Relaxed structures from a DFT study of the aqueous half-reaction [RuF3(OH)2(H2O)]⁻ + e⁻ ⇌ [RuF3(OH)2(H2O)]²⁻

They can include metastable forms and fragments. Learned potentials proposed many of the starting structures.

A dissolved species (3 F, 4 H, 3 O and 1 Ru atoms, charge -2, doublet), relaxed in B3LYP-D4 in a continuum of water:
11
pbc="F F F"
Ru -0.083 -0.302 0.282
F -0.464 0.623 2.08
F 1.289 -1.469 1.282
F -1.561 -1.698 0.538
O 1.473 1.168 -0.012
O 0.392 -1.208 -1.43
O -1.399 0.902 -0.608
H -0.22 -1.953 -1.54
H 1.25 1.804 -0.713
H -2.242 0.425 -0.672
H 1.564 1.708 0.792

A dissolved species (3 F, 4 H, 3 O and 1 Ru atoms, charge -2, doublet), relaxed in B3LYP-D4 in a continuum of water:
11
pbc="F F F"
Ru 0.049 0.185 -0.257
F 0.286 2.151 -0.792
F -1.95 0.457 -0.309
F 2.059 -0.007 -0.211
O -0.187 -1.696 0.328
O -0.008 -0.406 -2.219
O 0.15 0.81 1.853
H -0.368 -2.238 -0.457
H -0.931 -0.317 -2.501
H -0.175 0.115 2.45
H 1.076 0.946 2.116

A dissolved species (3 F, 4 H, 3 O and 1 Ru atoms, charge -2, doublet), relaxed in B3LYP-D4 in a continuum of water:
11
pbc="F F F"
Ru 0.027 0.07 -0.218
F 0.072 2.05 -0.745
F -1.985 0.138 -0.34
F 2.043 0.085 -0.111
O -0.032 -1.823 0.375
O 0.109 -0.559 -2.168
O -0.035 0.738 1.88
H -0.056 -2.382 -0.42
H -0.808 -0.605 -2.478
H 0.82 0.586 2.315
H -0.157 1.702 1.91

A dissolved species (3 F, 4 H, 3 O and 1 Ru atoms, charge -2, doublet), relaxed in B3LYP-D4 in a continuum of water:
11
pbc="F F F"
Ru -0.113 -0.07 -0.303
F 1.503 1.069 -0.739
F -0.328 -0.604 -2.27
F -1.724 -1.199 0.174
O 0.104 0.517 1.765
O 1.098 -1.651 0.059
O -1.314 1.535 -0.582
H 0.486 -0.194 2.306
H 0.737 1.252 1.841
H 1.166 -2.185 -0.747
H -1.616 1.531 -1.503

A dissolved species (3 F, 1 O and 1 Ru atoms, charge -2, quartet), relaxed in B3LYP-D4 in a continuum of water:
5
pbc="F F F"
Ru 0.042 -0.019 -0.077
F 0.142 1.933 -0.378
F -0.149 -1.928 0.4
F -0.909 0.41 1.68
O 0.874 -0.396 -1.624

A dissolved species (3 F, 2 H, 2 O and 1 Ru atoms, charge -2, quartet), relaxed in B3LYP-D4 in a continuum of water:
8
pbc="F F F"
Ru 0.28 -0.114 0.302
F 0.919 -2.038 0.152
F 1.232 0.068 2.094
F -1.616 -0.63 1.206
O -0.293 -0.18 -1.589
O 0.047 1.852 0.29
H -0.368 2.133 -0.541
H -0.201 -1.091 -1.913

A dissolved species (3 F, 2 H, 2 O and 1 Ru atoms, charge -2, quartet), relaxed in B3LYP-D4 in a continuum of water:
8
pbc="F F F"
Ru -0.008 0.298 0.486
F -0.777 -0.029 2.348
F 1.63 1.013 1.34
F 0.881 -1.753 0.2
O 0.691 0.698 -1.331
O -1.782 -0.097 -0.228
H -1.794 -0.027 -1.195
H 1.159 -0.103 -1.62

A dissolved species (3 F, 2 H, 2 O and 1 Ru atoms, charge -2, quartet), relaxed in B3LYP-D4 in a continuum of water:
8
pbc="F F F"
Ru 0.345 0.085 0.273
F 0.489 0.374 2.227
F -1.536 -1.133 0.494
F 1.615 -1.505 0.445
O -0.807 1.687 0.05
O 0.522 -0.069 -1.667
H -1.729 1.381 0.055
H 1.1 -0.821 -1.876

A dissolved species (3 F, 2 H, 2 O and 1 Ru atoms, charge -2, quartet), relaxed in B3LYP-D4 in a continuum of water:
8
pbc="F F F"
Ru -0.191 -0.16 0.034
F -0.036 1.27 1.649
F -0.43 -1.753 1.274
F -2.202 0.061 -0.171
O 1.728 -0.623 -0.107
O 0.043 1.097 -1.476
H -0.828 1.45 -1.72
H 1.918 -1.343 0.516

A dissolved species (3 F, 2 H, 2 O and 1 Ru atoms, charge -2, quartet), relaxed in B3LYP-D4 in a continuum of water:
8
pbc="F F F"
Ru -0.019 -0.189 -0.141
F -1.461 -0.029 1.455
F 0.969 1.501 0.293
F -0.747 -1.914 -0.875
O -1.086 0.789 -1.527
O 1.342 -1.251 0.878
H -0.921 1.742 -1.453
H 1.924 -0.649 1.368

A dissolved species with 12 outer waters (3 F, 28 H, 15 O and 1 Ru atoms, charge -2, doublet), relaxed in B3LYP-D4 in a continuum of water:
47
pbc="F F F"
Ru 0.044 -0.359 0.88
F -1.018 0.413 2.476
F 1.095 -1.464 2.233
F -1.342 -1.893 0.675
O 1.458 1.203 1.124
O 1.127 -1.192 -0.586
O -1.009 0.779 -0.374
H 0.988 -2.158 -0.532
H 1.854 1.561 0.279
H -1.766 0.285 -0.726
H 1.045 1.967 1.591
O 0.233 -3.962 0.019
H -0.402 -3.292 0.362
H -0.216 -4.32 -0.777
O -3.394 1.637 2.176
H -2.588 1.081 2.291
H -3.119 2.261 1.475
O 0.194 -0.975 -3.065
H 0.6 -1.038 -2.149
H 0.7 -1.589 -3.616
O 3.631 -0.543 -0.868
H 4.031 -1.089 -1.561
H 2.67 -0.85 -0.794
O -1.322 -4.694 -2.245
H -0.823 -4.725 -3.075
H -1.675 -3.768 -2.195
O 2.608 2.014 -1.147
H 1.821 1.939 -1.744
H 3.084 1.157 -1.23
O 3.741 -1.421 1.866
H 3.836 -1.131 0.936
H 2.764 -1.433 2.011
O -2.6 3.436 4.218
H -3.008 2.808 3.581
H -1.683 3.492 3.892
O -0.146 2.928 2.574
H -0.68 3.246 1.811
H -0.509 2.022 2.717
O 0.253 1.773 -2.532
H 0.331 0.932 -3.026
H -0.235 1.475 -1.716
O -2.126 -2.09 -1.895
H -1.382 -1.667 -2.377
H -1.875 -2.005 -0.943
O -1.824 3.179 0.366
H -1.864 3.773 -0.397
H -1.502 2.294 0.018

A dissolved species with 12 outer waters (3 F, 28 H, 15 O and 1 Ru atoms, charge -2, doublet), relaxed in B3LYP-D4 in a continuum of water:
47
pbc="F F F"
Ru 0.325 -0.43 0.336
F -0.22 0.945 1.755
F 1.251 -1.484 1.845
F -1.416 -1.539 0.704
O 2.124 0.608 0.023
O 0.906 -1.763 -1.042
O -0.607 0.677 -1.051
H 0.149 -2.297 -1.347
H 2.505 0.376 -0.863
H -0.064 0.738 -1.852
H 2.037 1.601 0.066
O 4.897 -1.928 -0.822
H 5.28 -1.302 -0.19
H 4.17 -2.384 -0.321
O 2.922 -0.544 -2.29
H 2.144 -1.097 -2.007
H 3.694 -1.006 -1.894
O -0.628 3.382 -0.783
H -1.308 3.689 -0.141
H -0.713 2.393 -0.821
O 2.742 -3.152 0.31
H 2.447 -2.703 1.128
H 2.079 -2.765 -0.327
O -3.131 0.051 -0.689
H -2.241 0.397 -0.988
H -2.828 -0.671 -0.101
O 3.256 -0.162 2.975
H 3.522 0.48 2.3
H 2.505 -0.647 2.555
O -3.43 -1.625 -2.863
H -3.441 -0.975 -2.118
H -4.328 -1.987 -2.895
O -2.526 4.194 1.104
H -2.702 3.257 1.385
H -3.354 4.496 0.703
O -2.752 1.566 1.751
H -3.053 1.156 0.913
H -1.78 1.349 1.774
O -1.629 -3.23 -1.365
H -1.635 -2.689 -0.542
H -2.251 -2.757 -1.958
O -2.852 -1.121 2.929
H -3.01 -0.17 2.778
H -2.292 -1.361 2.155
O 1.85 3.261 0.242
H 0.938 3.409 -0.131
H 2.448 3.764 -0.33
